Relaxed point defects in CsCuAl2Se4 (Ima2)

Each is one defect in a periodic cell, named by the atoms that it adds and removes. Nearby atoms may have rearranged, and its site needn't be the most stable one. Unless it was free, the lattice is the bulk crystal's, which may come from another functional.

Cs in place of one Se atom (Al12Cs7Cu6Se23, charge -1), loosely relaxed in r2SCAN:
48
Lattice="0 0 10.8248 -7.7965 9.0149 5.4124 -7.7965 -9.0149 5.4124" pbc="T T T"
Se -1.684 -1.626 1.509
Cu -8 -3.004 5.579
Cu -7.967 2.98 5.604
Cu -7.718 8.635 5.692
Cs -3.813 1.415 6.747
Cs -4.028 -3.913 7.027
Se -6.641 -1.461 7.019
Se -1.353 -1.5 7.042
Se -9.181 -4.449 7.131
Se -9.406 1.635 7.135
Se -6.603 4.398 7.076
Al -7.246 -6.009 7.983
Al -7.987 0.058 8.24
Al -8.008 6.086 8.175
Al -7.931 -2.969 8.48
Al -7.954 3.035 8.493
Se -8.898 -7.48 9.391
Se -6.452 7.402 9.44
Se -9.404 -1.376 9.563
Se -6.527 1.447 9.572
Se -9.312 4.606 9.655
Se -6.401 -4.208 9.762
Cs -12.569 1.571 10.609
Cu -7.684 -5.973 10.794
Cu -7.954 0.01 11.007
Cu -7.785 6.035 10.986
Cs -3.918 -4.399 12.222
Cs -11.834 -2.158 12.251
Se -9.19 -4.699 12.448
Se -6.513 -1.402 12.445
Cs -3.749 1.453 12.36
Se -6.454 4.464 12.403
Se -9.36 1.43 12.479
Al -15.233 0.192 13.36
Al -7.884 -3.014 13.549
Al -7.906 2.977 13.58
Al -7.805 5.961 13.734
Al -7.766 -6.026 13.832
Al -7.939 -0.02 13.797
Se -6.452 -4.351 14.946
Se -9.346 -1.62 14.86
Se -9.254 4.462 14.889
Se -6.568 1.535 14.976
Se -8.989 -7.631 15.103
Cs -11.751 -1.747 17.503
Se -14.128 1.585 17.919
Al -15.51 -0.017 19.05
Se -14.132 -1.568 20.289

Cs in place of one Se atom (Al12Cs7Cu6Se23, charge -3), loosely relaxed in r2SCAN:
48
Lattice="0 0 10.8248 -7.7965 9.0149 5.4124 -7.7965 -9.0149 5.4124" pbc="T T T"
Cu -0.141 0.068 0.136
Se -1.549 -1.54 1.439
Al -0.206 -0.064 2.893
Se -1.691 1.437 3.929
Cs -4.137 -1.629 4.211
Cu -7.693 2.884 5.414
Se -9.138 -4.411 6.934
Se -9.09 1.518 6.942
Cs -3.696 1.829 6.96
Se -6.471 4.391 6.981
Se -1.491 -1.528 7.108
Se -6.239 -1.605 7.15
Al -7.939 5.941 8.032
Al -7.697 -0.035 8.132
Al -7.979 -6.051 8.267
Al -7.768 -3.033 8.346
Al -7.848 2.98 8.359
Se -9.172 -1.403 9.401
Se -6.64 7.342 9.432
Se -9.326 4.545 9.453
Se -6.603 -4.666 9.606
Se -6.442 1.479 9.552
Cu -7.773 -0.139 10.992
Cu -8 6.02 11.053
Se -10.078 -4.173 11.785
Cs -3.736 1.819 11.826
Cs -11.721 -1.29 12.346
Cs -11.872 4.102 12.344
Se -9.191 1.368 12.392
Se -6.477 4.552 12.352
Cu -6.978 -5.859 12.478
Se -6.674 -1.728 12.484
Se -14.327 1.395 12.525
Al -8.182 -3.844 13.059
Al -7.778 2.903 13.513
Al -7.955 -0.24 13.844
Al -7.836 6.035 13.765
Se -8.785 -7.32 14.793
Al -6.707 -5.131 14.766
Se -6.351 1.429 14.767
Se -9.153 4.362 14.87
Se -9.426 -1.293 15.269
Cu -8.299 -3.441 15.454
Se -14.019 1.029 17.186
Cs -11.705 3.983 17.423
Cs -11.781 -1.686 17.687
Al -15.421 0.17 18.825
Se -14.261 -1.434 20.33

Cs in place of one Se atom (Al12Cs7Cu6Se23, charge +2, atomic moments summing to 0.6 μB), relaxed in r2SCAN:
48
Lattice="0 0 10.8248 -7.7965 9.0149 5.4124 -7.7965 -9.0149 5.4124" pbc="T T T"
Se -1.449 -1.345 1.578
Al -0.375 -0.062 3.275
Se -1.603 1.625 4.318
Cu -7.826 -3.08 5.586
Cu -7.927 2.988 5.625
Cu -8.092 -8.272 6.367
Se -9.344 -4.517 6.917
Cs -3.823 -3.968 6.879
Cs -4.023 1.388 6.999
Se -6.503 -1.608 7.077
Se -1.303 -1.464 7.09
Se -9.329 1.524 7.052
Se -6.482 4.398 7.05
Al -8.099 -6.27 7.963
Al -7.832 6.043 8.108
Al -7.925 -0.058 8.216
Al -7.872 -3.17 8.317
Al -7.931 2.998 8.386
Se -6.477 -4.962 9.192
Se -9.324 4.672 9.425
Se -9.259 -1.595 9.528
Se -6.592 1.422 9.575
Cs -11.713 1.48 9.801
Cu -7.886 6.039 10.935
Cu -7.763 -6.066 10.974
Cu -7.976 -0.051 11.021
Cs -4.037 -4.172 11.954
Cs -4.089 1.605 12.235
Cs -11.659 -2.139 12.27
Se -6.529 4.533 12.343
Se -6.44 -1.37 12.445
Se -9.054 -4.626 12.465
Se -9.357 1.38 12.527
Al -7.735 -2.988 13.615
Al -7.922 3.002 13.568
Al -7.635 -5.978 13.837
Al -7.874 -0.004 13.849
Al -7.728 6.023 13.824
Se -14.277 -1.488 14.889
Se -9.204 4.5 14.941
Se -6.273 -4.388 14.973
Se -9.207 -1.641 14.95
Se -6.518 1.609 14.956
Se -8.945 -7.533 15.105
Cs -11.751 -1.778 17.516
Se -14.103 1.569 17.861
Al -15.435 -0.006 19.108
Se -14.094 -1.477 20.394

Cs in place of one Se atom (Al12Cs7Cu6Se23, charge -2, atomic moments summing to 0.4 μB), relaxed in r2SCAN:
48
Lattice="0 0 10.8248 -7.7965 9.0149 5.4124 -7.7965 -9.0149 5.4124" pbc="T T T"
Cu -0.094 0.053 0.152
Se -1.503 -1.575 1.423
Al -0.2 -0.096 2.887
Se -1.697 1.417 3.899
Cs -4.028 -1.648 4.217
Cu -7.754 2.94 5.422
Se -9.112 1.49 6.914
Se -9.196 -4.459 7.021
Se -6.352 -1.683 6.989
Cs -3.678 1.794 6.954
Se -6.447 4.367 6.978
Se -1.527 -1.499 7.104
Al -7.907 5.924 8.047
Al -7.715 -0.082 8.074
Al -7.931 -6.104 8.28
Al -7.838 2.941 8.335
Al -7.769 -3.065 8.359
Se -9.159 -1.422 9.413
Se -9.297 4.508 9.44
Se -6.604 7.339 9.436
Se -6.43 1.397 9.482
Se -6.532 -4.672 9.556
Cu -7.767 -0.126 11.014
Cu -8.009 6.045 11.018
Cs -3.816 1.858 11.853
Se -9.597 -4.349 11.996
Cu -7.604 -5.662 12.246
Cs -11.725 -1.519 12.175
Cs -11.871 4.031 12.253
Se -9.188 1.4 12.362
Se -6.487 4.614 12.364
Se -6.562 -1.662 12.502
Se -14.28 1.347 12.555
Al -7.705 -8.806 13.426
Al -8.127 -3.383 13.55
Al -7.802 2.968 13.507
Al -7.905 -0.139 13.785
Al -7.864 6.074 13.764
Al -6.745 -5.43 14.7
Se -6.375 1.492 14.786
Se -8.798 -7.271 14.875
Se -9.198 4.405 14.867
Se -9.38 -1.496 14.968
Cu -7.97 -3.658 15.9
Se -14.256 1.284 17.204
Cs -11.811 3.883 17.483
Cs -11.784 -1.365 17.58
Se -14.254 -1.374 20.275

Cu in place of one Se atom (Al12Cs6Cu7Se23, charge -1), loosely relaxed in r2SCAN:
48
Lattice="0 0 10.8248 -7.7965 9.0149 5.4124 -7.7965 -9.0149 5.4124" pbc="T T T"
Se -1.623 -1.664 1.586
Cu -7.789 3.016 5.549
Cu -7.924 -2.988 5.58
Cu -7.51 8.32 5.787
Cu -7.041 -7.464 6.346
Cs -3.747 1.452 6.735
Cs -4.007 -4.529 6.848
Se -6.478 -1.526 7.007
Se -9.209 1.627 7.035
Se -6.435 4.447 7.046
Se -9.373 -4.237 7.111
Se -1.372 -1.494 7.098
Al -7.667 -5.893 7.898
Al -7.818 0.051 8.174
Al -7.902 6.009 8.185
Al -7.893 -2.922 8.425
Al -7.795 3.027 8.419
Se -9.058 -7.454 9.348
Se -6.448 -4.425 9.547
Se -9.258 -1.306 9.545
Se -6.368 1.448 9.503
Se -6.483 7.436 9.499
Se -9.207 4.531 9.603
Cu -7.754 -6.046 10.83
Cu -7.801 0.061 10.985
Cu -7.815 6.035 11.033
Cs -3.907 -4.488 12.184
Cs -11.79 -1.544 12.226
Cs -3.794 1.538 12.204
Se -6.41 -1.42 12.391
Se -9.239 1.45 12.43
Se -6.389 4.492 12.352
Se -9.148 -4.674 12.458
Al -7.812 -2.997 13.528
Al -15.471 0.022 13.474
Al -7.798 2.986 13.55
Al -7.813 0.002 13.743
Al -7.768 5.952 13.703
Al -7.647 -5.988 13.812
Se -9.231 -1.566 14.838
Se -6.375 -4.313 14.928
Se -6.412 1.55 14.907
Se -9.176 4.437 14.88
Se -8.726 -7.571 15.23
Cs -11.68 -1.417 17.498
Se -14.131 1.578 17.819
Al -15.436 -0.02 19.056
Se -14.049 -1.606 20.22

Cu in place of one Se atom (Al12Cs6Cu7Se23, charge -3), loosely relaxed in r2SCAN:
48
Lattice="0 0 10.8248 -7.7965 9.0149 5.4124 -7.7965 -9.0149 5.4124" pbc="T T T"
Se -1.686 -1.681 1.531
Cu -7.769 3.028 5.491
Cu -7.702 -2.954 5.588
Cu -7.915 8.708 5.567
Cu -6.828 -7.251 6.208
Cs -3.746 1.63 6.686
Cs -4.07 -4.608 6.914
Se -9.203 -4.297 7.017
Se -9.18 1.613 6.969
Se -6.445 4.477 6.98
Se -6.393 -1.49 7.135
Al -7.636 -8.792 7.9
Al -7.534 -5.971 8.038
Al -7.936 6.064 8.104
Al -7.821 0.064 8.183
Al -7.878 -2.941 8.424
Al -7.801 3.054 8.35
Se -9.034 -7.428 9.444
Se -9.347 -1.32 9.439
Se -1.652 1.01 9.483
Se -6.416 1.504 9.513
Se -9.208 4.536 9.535
Se -6.551 -4.395 9.731
Cu -7.72 6.027 10.849
Cu -7.909 0.057 10.885
Cu -7.739 -6.119 11.142
Cs -11.862 -1.305 12.101
Cs -3.738 1.365 12.243
Se -6.522 -1.41 12.274
Se -6.37 4.47 12.288
Se -9.135 7.411 12.282
Se -9.284 1.444 12.399
Se -8.909 -4.972 13.045
Al -7.8 2.975 13.474
Al -7.713 -3.068 13.627
Al -7.789 5.948 13.608
Al -7.808 8.982 13.6
Al -7.85 -0.032 13.701
Se -14.25 -1.505 14.723
Al -7.209 -6.271 14.834
Se -6.425 1.54 14.83
Se -9.184 4.404 14.802
Se -6.425 7.393 14.847
Se -5.968 -3.911 14.948
Se -9.196 -1.567 14.887
Cs -11.814 -1.442 17.478
Cs -11.72 4.442 17.575
Se -14.093 1.543 18.07

Cu in place of one Se atom (Al12Cs6Cu7Se23, charge -2, atomic moments summing to 0.4 μB), relaxed in r2SCAN:
48
Lattice="0 0 10.8248 -7.7965 9.0149 5.4124 -7.7965 -9.0149 5.4124" pbc="T T T"
Se -1.722 -1.657 1.685
Se -5.939 -3.858 4.147
Cu -7.822 3.036 5.507
Cu -7.725 -2.885 5.565
Cu -7.975 8.409 5.582
Cu -7.208 -7.347 5.993
Cs -3.654 1.474 6.796
Se -9.347 -4.162 6.926
Se -9.194 1.618 7.017
Se -6.47 4.484 6.994
Se -6.378 -1.488 7.112
Al -7.865 -5.967 7.758
Al -7.757 -8.851 7.896
Al -7.8 0.061 8.186
Al -7.909 6.048 8.171
Al -7.866 -2.957 8.359
Al -7.8 3.054 8.384
Se -9.048 -7.391 9.428
Se -6.57 -4.628 9.435
Se -9.276 -1.356 9.474
Se -6.376 1.504 9.502
Se -9.193 4.54 9.59
Se -1.423 1.066 9.71
Cu -7.849 0.069 10.887
Cu -7.712 6.075 10.879
Cu -7.708 -6.154 11.148
Cs -3.961 -4.532 12.075
Cs -11.772 -1.487 12.163
Cs -11.858 4.132 12.23
Se -6.472 -1.403 12.278
Cs -3.832 1.412 12.258
Se -6.368 4.517 12.313
Se -9.245 1.46 12.371
Se -9.062 7.509 12.353
Se -8.843 -4.949 13.033
Al -7.795 3.004 13.485
Al -7.692 -3.01 13.631
Al -7.819 0.006 13.687
Al -7.778 5.97 13.652
Se -14.255 -1.453 14.741
Al -7.163 -6.058 14.757
Se -9.207 4.432 14.801
Se -9.186 -1.525 14.859
Se -6.435 1.571 14.862
Cs -11.79 -1.356 17.502
Se -14.023 1.607 18.126
Al -15.477 -0.003 19.102
Se -14.155 -1.651 20.328

Cu in place of one Al atom (Al11Cs6Cu7Se24, charge -2), relaxed in r2SCAN:
48
Lattice="0 0 10.8248 -7.7965 9.0149 5.4124 -7.7965 -9.0149 5.4124" pbc="T T T"
Cu -0.006 -0.007 0.054
Se -1.441 -1.45 1.568
Cu -7.793 -3.038 5.538
Cu -7.806 3.03 5.536
Cs -3.826 -4.374 6.748
Cs -3.659 1.271 6.844
Se -9.204 -4.427 7.017
Se -6.398 -1.552 6.961
Se -1.474 -1.605 7
Se -9.195 1.549 6.968
Se -6.387 4.421 7.005
Al -7.75 -6.005 8.111
Al -7.793 -0.002 8.116
Al -7.834 6 8.107
Al -7.796 -2.994 8.321
Al -7.791 2.992 8.321
Al -7.794 9.012 8.262
Se -9.142 -7.433 9.442
Se -6.363 -4.531 9.43
Se -9.216 4.532 9.433
Se -6.445 7.427 9.441
Se -9.186 -1.419 9.466
Se -6.399 1.417 9.464
Se -1.462 1.526 9.648
Cu -7.668 -6.036 10.938
Cu -7.792 0 10.975
Cu -7.911 6.038 10.958
Cs -11.688 -1.617 12.18
Cs -3.897 1.604 12.182
Se -9.155 -4.635 12.394
Se -6.406 -1.456 12.43
Se -14.15 1.444 12.39
Se -9.177 1.453 12.433
Se -6.425 4.63 12.395
Al -7.806 -3.072 13.567
Al -7.779 3.069 13.569
Al -7.786 -6.184 13.794
Al -7.791 -0.002 13.779
Al -7.799 6.182 13.793
Se -6.41 -4.474 14.917
Se -9.197 -1.583 14.899
Se -6.39 1.58 14.901
Se -9.179 4.474 14.913
Cs -11.76 4.381 17.576
Cs -11.927 -1.271 17.668
Se -14.115 1.606 17.821
Cu -15.588 -0.002 19.067
Se -14.127 -1.523 20.473

Cu in place of one Al atom (Al11Cs6Cu7Se24, charge -1, atomic moments summing to 0.8 μB), relaxed in r2SCAN:
48
Lattice="0 0 10.8248 -7.7965 9.0149 5.4124 -7.7965 -9.0149 5.4124" pbc="T T T"
Se -1.402 -1.426 1.556
Cu -7.796 9.012 5.427
Cu -7.803 -3.016 5.548
Cu -7.792 3.01 5.547
Cs -3.841 -4.412 6.762
Cs -3.765 1.304 6.8
Se -9.213 -4.432 7.008
Se -6.398 -1.561 6.984
Se -1.48 -1.613 7.039
Se -9.192 1.557 6.987
Se -6.378 4.427 7.002
Al -7.779 -6.011 8.11
Al -7.793 -0.001 8.134
Al -7.809 6.006 8.107
Al -7.8 -3.003 8.334
Al -7.789 3 8.334
Al -7.794 9.014 8.319
Se -6.378 -4.566 9.437
Se -9.206 4.565 9.441
Se -9.157 -7.432 9.468
Se -9.187 -1.429 9.477
Se -6.398 1.428 9.476
Se -1.421 1.465 9.544
Se -6.432 7.427 9.467
Cu -7.674 -6.046 10.956
Cu -7.792 0 10.975
Cu -7.907 6.044 10.969
Cs -11.685 -1.614 12.173
Cs -3.901 1.613 12.171
Se -9.149 -4.629 12.407
Se -6.398 -1.451 12.425
Se -14.188 1.423 12.378
Se -9.187 1.446 12.427
Se -6.436 4.624 12.41
Al -7.799 -3.044 13.569
Al -7.788 3.04 13.571
Al -7.749 -6.103 13.791
Al -7.791 -0.002 13.773
Al -7.836 6.099 13.797
Se -6.401 -4.445 14.933
Se -9.199 -1.575 14.9
Se -6.387 1.574 14.901
Se -9.19 4.441 14.931
Cs -11.824 -1.309 17.626
Cs -11.747 4.423 17.588
Se -14.104 1.611 17.857
Cu -15.585 -0.001 19.011
Se -14.164 -1.472 20.377

Al in place of one Se atom (Al13Cs6Cu6Se23, charge +1), relaxed in r2SCAN:
48
Lattice="0 0 10.8248 -7.7965 9.0149 5.4124 -7.7965 -9.0149 5.4124" pbc="T T T"
Cu -7.8 2.997 5.547
Cu -7.899 -2.982 5.554
Cu -7.438 8.376 5.863
Al -7.17 -7.372 6.216
Cs -3.877 1.435 6.736
Cs -3.866 -4.231 6.829
Se -6.475 -1.503 6.973
Se -9.216 1.63 7.049
Se -9.307 7.265 6.967
Se -9.425 -4.157 7.101
Se -1.344 -1.492 7.065
Se -6.379 4.362 7.052
Al -7.839 -5.703 7.967
Al -7.822 0.056 8.174
Al -7.804 5.884 8.204
Al -7.87 8.803 8.189
Al -7.869 -2.853 8.406
Al -7.782 2.977 8.443
Se -9.031 -7.431 9.228
Se -6.416 -4.459 9.441
Se -6.366 1.406 9.525
Se -6.422 7.421 9.459
Se -9.221 -1.304 9.578
Se -9.166 4.517 9.62
Cu -7.739 -6.025 10.81
Cu -7.776 6.017 11.035
Cu -7.768 0.038 11.057
Cs -11.666 -1.879 12.192
Cs -3.968 1.606 12.208
Se -9.124 -4.649 12.39
Se -6.362 -1.455 12.448
Se -9.233 1.446 12.442
Se -6.371 4.538 12.415
Al -7.791 -2.999 13.563
Al -7.81 2.99 13.569
Al -7.684 -5.968 13.737
Al -7.814 -0.005 13.758
Al -7.763 5.962 13.754
Se -9.234 -1.588 14.848
Se -6.426 1.547 14.924
Se -9.174 4.459 14.918
Se -6.394 -4.414 14.98
Se -8.873 -7.554 15.141
Cs -11.636 -1.265 17.52
Cs -11.706 4.486 17.63
Se -14.165 1.582 17.784
Al -15.442 -0.024 19.003
Se -14.053 -1.529 20.254

Al in place of one Se atom (Al13Cs6Cu6Se23, charge +3), loosely relaxed in r2SCAN:
48
Lattice="0 0 10.8248 -7.7965 9.0149 5.4124 -7.7965 -9.0149 5.4124" pbc="T T T"
Se -1.374 -1.34 1.553
Cu -7.778 -8.955 5.486
Cu -7.804 3.103 5.537
Cs -3.791 1.476 6.663
Se -8.907 -4.335 6.914
Se -6.281 -1.562 6.894
Se -6.348 4.528 6.896
Se -1.342 -1.421 7.039
Se -9.218 1.624 6.956
Al -7.8 0.09 8.032
Al -7.555 -6.016 8.113
Al -7.734 6.085 8.078
Al -7.726 3.096 8.251
Al -7.538 -2.96 8.455
Se -6.285 1.468 9.298
Se -9.091 -7.327 9.377
Se -6.146 -4.57 9.45
Se -9.024 -1.445 9.477
Se -9.073 4.643 9.464
Cu -7.931 0.406 10.619
Cu -7.647 -5.987 10.817
Cu -7.726 6.105 11.006
Se -9.324 -4.48 11.936
Cs -11.737 -1.495 12.107
Cs -11.48 4.194 12.05
Cs -3.957 1.652 12.202
Se -14.069 1.445 12.313
Se -6.349 4.613 12.437
Se -6.333 -7.276 12.47
Se -8.998 1.253 12.501
Al -8.073 -5.985 13.362
Al -7.698 3.021 13.594
Al -8.262 -3.307 13.657
Al -15.527 0.036 13.715
Se -6.263 -1.983 13.753
Al -7.789 6.059 13.761
Al -7.752 -0.068 14.048
Se -9.195 4.442 14.827
Se -14.155 -1.513 14.874
Se -9.175 -7.318 14.996
Se -9.439 -1.572 15.047
Se -6.368 1.579 15.02
Cu -8.153 -5 15.546
Al -7.506 -2.68 16.026
Cs -11.526 4.669 17.587
Cs -11.828 -1.345 17.695
Al -15.509 0.09 19.031
Se -14.185 -1.387 20.347

Al in place of one Se atom (Al13Cs6Cu6Se23, charge -1), loosely relaxed in r2SCAN:
48
Lattice="0 0 10.8248 -7.7965 9.0149 5.4124 -7.7965 -9.0149 5.4124" pbc="T T T"
Se -1.57 -1.584 1.497
Se -1.484 1.547 4.057
Cu -7.864 -3.001 5.578
Cu -7.785 3.018 5.561
Cu -7.437 8.508 5.761
Cs -3.918 -4.448 6.803
Cs -3.821 1.477 6.817
Se -9.291 -4.366 7.033
Se -6.437 -1.558 7.03
Se -9.203 1.605 7.021
Se -6.426 4.473 7.035
Se -1.375 -1.468 7.128
Al -7.768 -6.074 7.999
Al -7.849 -8.884 8.06
Al -7.877 6.07 8.141
Al -7.818 0.018 8.164
Al -7.851 -3.012 8.384
Al -7.812 3.046 8.389
Se -6.463 -4.566 9.518
Se -9.243 -1.397 9.49
Se -6.408 1.457 9.496
Se -9.209 4.601 9.534
Cu -7.844 -6.089 10.859
Cu -7.833 0.028 10.943
Cu -7.825 6.125 10.978
Al -14.145 1.594 11.67
Cs -3.899 -4.494 12.156
Cs -11.721 -1.522 12.193
Cs -3.876 1.54 12.184
Se -6.437 4.516 12.294
Se -6.424 -1.42 12.361
Se -9.242 1.43 12.412
Se -9.144 -4.706 12.535
Al -7.802 -2.997 13.534
Al -7.808 2.984 13.514
Al -7.805 0.007 13.735
Al -7.782 5.953 13.699
Al -7.597 -5.997 13.881
Se -6.315 -4.278 14.905
Se -9.198 -1.56 14.868
Se -14.321 -1.454 14.854
Se -6.409 1.574 14.885
Se -9.176 4.418 14.87
Se -8.723 -7.571 15.294
Cs -11.703 -1.5 17.479
Se -14.155 1.566 17.833
Al -15.42 -0.024 19.102
Se -14.047 -1.642 20.229

Al in place of one Se atom (Al13Cs6Cu6Se23, charge -3), relaxed in r2SCAN:
48
Lattice="0 0 10.8248 -7.7965 9.0149 5.4124 -7.7965 -9.0149 5.4124" pbc="T T T"
Se -1.668 -1.773 1.299
Cu -7.757 3.004 5.528
Cu -8.001 -3.033 5.584
Cu -7.798 8.948 6.155
Cs -3.824 1.56 6.702
Cs -3.953 -4.435 6.866
Se -6.516 -1.565 6.987
Se -9.21 1.604 6.983
Se -6.435 4.445 7.009
Se -9.385 -4.337 7.117
Al -7.617 -6.073 7.948
Al -7.836 0.031 8.145
Al -7.983 6.09 8.056
Al -7.93 -2.986 8.41
Al -7.806 3.039 8.362
Se -1.409 1.35 9.431
Se -9.285 -1.323 9.501
Se -6.402 1.438 9.477
Se -9.228 4.534 9.525
Se -6.449 7.267 9.463
Se -9.041 -7.495 9.551
Se -6.5 -4.418 9.588
Cu -7.82 -5.983 10.958
Cu -7.817 0.02 10.969
Cu -7.776 5.918 10.996
Al -13.823 1.611 11.872
Cs -3.964 -4.549 12.184
Cs -11.79 -1.464 12.164
Cs -3.551 1.317 12.307
Se -6.435 -1.456 12.403
Se -9.2 1.446 12.414
Se -6.325 4.469 12.382
Se -9.166 7.416 12.387
Se -9.262 -4.583 12.469
Al -7.753 2.964 13.539
Al -7.872 -2.999 13.566
Al -7.811 -0.003 13.739
Al -7.742 5.96 13.698
Al -7.833 -6.036 13.802
Al -14.828 0.44 13.834
Se -9.146 4.394 14.846
Se -6.509 -4.394 14.942
Se -9.257 -1.517 14.874
Se -6.377 1.514 14.896
Cs -11.768 -1.46 17.527
Se -14.168 1.6 17.877
Al -15.554 -0.033 18.974
Se -14.196 -1.503 20.257

Al in place of one Se atom (Al13Cs6Cu6Se23, charge +2, atomic moments summing to 0.5 μB), loosely relaxed in r2SCAN:
48
Lattice="0 0 10.8248 -7.7965 9.0149 5.4124 -7.7965 -9.0149 5.4124" pbc="T T T"
Se -1.398 -1.363 1.534
Al -6.881 -2.616 4.988
Cu -7.764 -8.977 5.513
Cu -7.766 3.071 5.531
Cs -3.836 1.559 6.752
Se -8.948 -4.402 6.901
Se -9.184 1.608 6.945
Se -6.373 4.517 6.944
Se -6.203 -1.464 7.023
Se -1.394 -1.467 7.04
Al -7.652 -6.025 8.134
Al -7.774 0.103 8.088
Al -7.788 6.077 8.087
Al -7.781 3.101 8.288
Al -7.603 -2.978 8.352
Se -9.144 -7.386 9.424
Se -9.063 -1.451 9.448
Se -6.366 1.539 9.431
Se -9.168 4.649 9.449
Se -6.248 -4.564 9.464
Cu -8.028 0.364 10.664
Cu -7.753 -5.965 10.866
Cu -7.805 6.086 10.995
Se -9.393 -4.478 11.985
Cs -11.549 4.291 12.13
Cs -11.729 -1.504 12.158
Cs -3.893 1.645 12.183
Se -6.393 -7.301 12.436
Se -14.1 1.436 12.365
Se -6.396 4.593 12.391
Se -9.089 1.275 12.538
Se -6.216 -1.86 13.361
Al -8.048 -5.936 13.463
Al -7.767 -8.934 13.594
Al -8.176 -3.306 13.624
Al -7.723 3.014 13.584
Al -15.569 0.025 13.723
Al -7.793 6.054 13.748
Al -7.727 -0.056 13.976
Se -9.176 -7.417 14.948
Se -14.206 -1.536 14.887
Se -9.173 4.442 14.86
Se -6.332 1.588 14.96
Se -9.15 -1.627 15.155
Cu -7.881 -4.809 15.6
Cs -11.787 -1.408 17.635
Cs -11.604 4.516 17.569
Se -14.181 -1.386 20.303

Al in place of one Se atom (Al13Cs6Cu6Se23, charge -2, atomic moments summing to 0.3 μB), loosely relaxed in r2SCAN:
48
Lattice="0 0 10.8248 -7.7965 9.0149 5.4124 -7.7965 -9.0149 5.4124" pbc="T T T"
Se -1.542 -1.552 1.535
Se -1.418 1.549 4.089
Cu -7.906 -3.03 5.606
Cu -7.766 3.018 5.555
Cs -3.941 -4.427 6.844
Cs -3.841 1.503 6.756
Se -6.449 -1.568 7.028
Se -1.411 -1.578 7.004
Se -9.191 1.593 7.005
Se -6.427 4.468 7.037
Se -9.256 -4.399 7.113
Al -7.659 -8.808 8.111
Al -7.585 -6.091 8.075
Al -7.811 0.016 8.164
Al -7.893 6.071 8.155
Al -7.86 -3.004 8.426
Al -7.801 3.031 8.379
Se -9.248 -1.363 9.506
Se -6.395 1.446 9.498
Se -1.355 1.352 9.502
Se -9.212 4.551 9.536
Se -6.474 7.472 9.462
Se -6.448 -4.45 9.64
Cu -7.849 -6.034 10.899
Cu -7.81 0.019 10.968
Cu -7.783 6.022 10.974
Cu -15.431 -0.13 11.115
Al -13.875 1.57 11.929
Cs -3.897 -4.48 12.218
Cs -11.777 -1.479 12.184
Cs -3.751 1.459 12.229
Se -6.383 4.495 12.348
Se -6.418 -1.444 12.41
Se -9.209 1.426 12.432
Se -9.23 -4.622 12.478
Al -7.782 2.974 13.541
Al -7.837 -3.014 13.557
Al -7.788 5.958 13.69
Al -7.787 -6.046 13.813
Al -7.8 -0.006 13.762
Se -6.448 -4.402 14.919
Se -9.214 -1.554 14.895
Se -6.388 1.552 14.903
Se -9.17 4.408 14.874
Cs -11.726 -1.544 17.531
Se -14.197 1.575 17.83
Al -15.555 -0.035 18.97
Se -14.187 -1.535 20.244

Al in place of one Cs atom (Al13Cs5Cu6Se24, charge +2), loosely relaxed in r2SCAN:
48
Lattice="0 0 10.8248 -7.7965 9.0149 5.4124 -7.7965 -9.0149 5.4124" pbc="T T T"
Cu -0.004 -0.005 0.302
Se -1.508 -1.44 1.581
Al -0.173 -0.094 2.965
Se -1.495 1.467 4.24
Se -6.08 -4.47 4.251
Cu -7.41 -2.653 5.266
Cu -7.856 3.076 5.549
Al -6.68 -5.131 6.44
Cs -3.984 1.507 6.926
Se -8.994 -4.543 7.016
Se -1.357 -1.462 7.041
Se -6.348 -1.38 6.954
Se -9.269 1.632 7.023
Se -6.428 4.457 7.025
Al -7.859 0.105 8.139
Al -7.833 6.001 8.161
Al -7.63 -2.856 8.293
Al -7.867 3.075 8.405
Al -7.843 -6.069 8.584
Se -5.983 -4.525 8.848
Se -9.097 -1.499 9.505
Se -6.468 1.47 9.522
Se -9.241 4.653 9.546
Cu -7.767 0.008 11.032
Cu -7.806 6.086 10.961
Cu -7.861 -6.466 11.182
Cs -11.679 -1.474 12.169
Cs -3.999 1.624 12.154
Se -8.895 -4.608 12.379
Se -9.2 1.415 12.426
Se -6.404 4.655 12.42
Se -6.265 -1.409 12.465
Se -14.216 1.526 12.48
Al -7.753 -2.877 13.494
Al -7.828 3.059 13.523
Al -7.739 0.09 13.77
Al -7.831 6.039 13.806
Al -7.614 -6.023 13.871
Se -14.216 -1.484 14.844
Se -9.244 4.446 14.847
Se -9.145 -1.562 14.885
Se -6.399 1.657 14.92
Se -9.066 -7.481 15.007
Cs -11.58 4.56 17.484
Cs -11.754 -1.418 17.636
Se -14 1.569 17.976
Al -15.537 -0.004 19.058
Se -14.217 -1.434 20.44

Al in place of one Cs atom (Al13Cs5Cu6Se24, charge +3, atomic moments summing to 0.8 μB), loosely relaxed in r2SCAN:
48
Lattice="0 0 10.8248 -7.7965 9.0149 5.4124 -7.7965 -9.0149 5.4124" pbc="T T T"
Se -1.552 -1.421 1.55
Al -0.201 -0.064 2.931
Se -1.492 1.484 4.24
Se -6.084 -4.451 4.251
Cu -7.421 -2.648 5.265
Cu -7.894 3.023 5.543
Cu -7.799 -9.005 5.722
Al -6.674 -5.148 6.432
Se -6.331 -1.358 6.929
Cs -3.954 1.477 6.931
Se -8.972 -4.549 7.026
Se -6.514 4.443 6.98
Se -1.31 -1.462 7.093
Se -9.243 1.647 7.081
Al -7.894 6.022 8.104
Al -7.819 0.089 8.16
Al -7.595 -2.861 8.263
Al -7.85 3.068 8.468
Al -7.804 -6.057 8.612
Se -5.934 -4.521 8.806
Se -9.068 -1.516 9.491
Se -6.437 1.477 9.549
Se -9.218 4.669 9.584
Cu -7.749 -0.021 11.008
Cu -7.838 6.131 10.966
Cu -7.869 -6.496 11.214
Cs -3.834 -4.422 12.075
Cs -11.644 -1.472 12.166
Cs -3.965 1.594 12.168
Se -8.906 -4.619 12.381
Se -9.219 1.401 12.362
Se -6.468 4.671 12.379
Se -6.28 -1.413 12.474
Se -14.198 1.512 12.495
Al -7.769 -2.891 13.505
Al -7.874 3.042 13.454
Al -7.78 0.066 13.742
Al -7.611 -6.011 13.878
Al -7.8 6.051 13.867
Se -14.272 -1.505 14.806
Se -9.168 -1.563 14.885
Se -6.465 1.671 14.884
Se -9.216 4.43 14.871
Se -9.056 -7.479 15.019
Cs -11.731 -1.396 17.622
Se -13.977 1.577 17.996
Al -15.488 0.021 19.102
Se -14.187 -1.439 20.479
